Relaxed crystal structures

Re2Al3Si (P4mm), relaxed in PBEsol:
{"group": "P4mm", "cell": {"a": 3.175, "c": 8.237}, "sites": [["Re", "1a", 0, 0, 0], ["Si", "1b", 0.5, 0.5, 0.1499], ["Al", "1a", 0, 0, 0.32], ["Re", "1b", 0.5, 0.5, 0.481], ["Al", "1a", 0, 0, 0.6458], ["Al", "1b", 0.5, 0.5, 0.8242]]}

Re2B3 (R-3m), relaxed in r2SCAN:
{"group": "R-3m", "cell": {"a": 2.936, "c": 19.36}, "sites": [["Re", "6c", 0, 0, 0.2622], ["B", "3a", 0, 0, 0], ["B", "6c", 0, 0, 0.1494]]}

ReZn2Ge2 (Fmmm), relaxed in r2SCAN:
{"group": "Fmmm", "cell": {"a": 8.429, "b": 7.896, "c": 5.683}, "sites": [["Re", "4a", 0, 0, 0], ["Ge", "8c", 0, 0.25, 0.25], ["Zn", "8d", 0.25, 0, 0.25]]}
